Relaxed structures: WSi2N4 on InSe

In the stack, the two sheets are strained by up to about 3% to share a cell.

The stack (In14N52Se14Si26W13), relaxed in r2SCAN+rVV10:
119
Lattice="10.5264 0 0 5.2632 9.1161 0 0 0 29.6641" pbc="T T F"
Se 6.015 0.868 6.986
Se 9.774 2.171 6.985
Se 3.008 3.473 6.986
Se 6.767 4.775 6.986
Se 10.526 6.077 6.986
Se 14.286 7.38 6.986
Se 7.519 8.682 6.985
In 0 0 8.278
In 3.759 1.302 8.278
In 7.519 2.605 8.277
In 11.278 3.906 8.277
In 4.511 5.209 8.277
In 8.27 6.512 8.278
In 12.03 7.814 8.277
In 0.001 0 11.054
In 3.759 1.302 11.054
In 7.519 2.605 11.055
In 11.278 3.905 11.055
In 4.513 5.208 11.055
In 8.269 6.511 11.055
In 12.03 7.815 11.055
Se 6.014 0.871 12.348
Se 9.775 2.169 12.35
Se 3.009 3.47 12.348
Se 10.524 6.076 12.344
Se 14.289 7.382 12.346
Se 7.516 8.683 12.35
Se 6.767 4.775 12.35
N 9.216 0.636 15.709
N 1.524 1.341 15.706
N 4.358 2.039 15.706
N 7.193 2.74 15.706
N 10.027 3.446 15.712
N 12.858 4.147 15.716
N 5.166 4.845 15.708
N 8.004 5.548 15.709
N 10.838 6.249 15.724
N 13.668 6.946 15.719
N 5.978 7.649 15.707
N 8.815 8.35 15.711
N 11.648 9.048 15.716
Si 4.765 0.403 16.193
Si 7.598 1.103 16.192
Si 10.431 1.807 16.19
Si 2.739 2.509 16.191
Si 5.572 3.208 16.19
Si 8.406 3.911 16.192
Si 11.24 4.613 16.198
Si 3.548 5.312 16.197
Si 6.383 6.013 16.19
Si 9.218 6.715 16.197
Si 12.052 7.415 16.201
Si 14.885 8.116 16.193
Si 7.194 8.819 16.188
N 4.764 0.404 17.929
N 7.598 1.105 17.929
N 10.431 1.806 17.928
N 2.739 2.508 17.928
N 5.573 3.209 17.928
N 8.407 3.91 17.929
N 11.241 4.611 17.933
N 3.549 5.312 17.932
N 6.383 6.013 17.928
N 9.217 6.715 17.932
N 12.051 7.416 17.934
N 14.885 8.117 17.929
N 7.193 8.819 17.927
W 0.31 0.171 19.178
W 3.144 0.871 19.179
W 5.978 1.573 19.179
W 8.812 2.274 19.179
W 11.646 2.975 19.18
W 3.954 3.675 19.18
W 6.788 4.377 19.179
W 9.622 5.079 19.181
W 12.456 5.78 19.182
W 4.764 6.481 19.18
W 7.597 7.182 19.179
W 10.431 7.884 19.181
W 13.266 8.585 19.18
N 4.764 0.404 20.43
N 7.598 1.105 20.43
N 10.431 1.806 20.429
N 2.739 2.507 20.429
N 5.573 3.209 20.43
N 8.407 3.91 20.43
N 11.241 4.611 20.431
N 3.55 5.312 20.431
N 6.383 6.013 20.43
N 9.216 6.715 20.43
N 12.051 7.416 20.431
N 14.885 8.117 20.43
N 7.193 8.819 20.429
Si 4.764 0.404 22.167
Si 7.598 1.104 22.167
Si 10.432 1.807 22.167
Si 2.739 2.508 22.167
Si 5.572 3.208 22.167
Si 8.406 3.91 22.167
Si 11.241 4.612 22.167
Si 3.55 5.313 22.167
Si 6.383 6.014 22.168
Si 9.217 6.715 22.167
Si 12.051 7.416 22.167
Si 14.886 8.117 22.167
Si 7.193 8.82 22.167
N 9.217 0.637 22.65
N 1.525 1.339 22.651
N 4.358 2.04 22.651
N 7.192 2.741 22.65
N 10.026 3.443 22.651
N 12.861 4.144 22.651
N 5.169 4.845 22.651
N 8.002 5.546 22.651
N 10.836 6.247 22.651
N 13.671 6.949 22.651
N 5.979 7.65 22.651
N 8.812 8.351 22.651
N 11.646 9.052 22.651
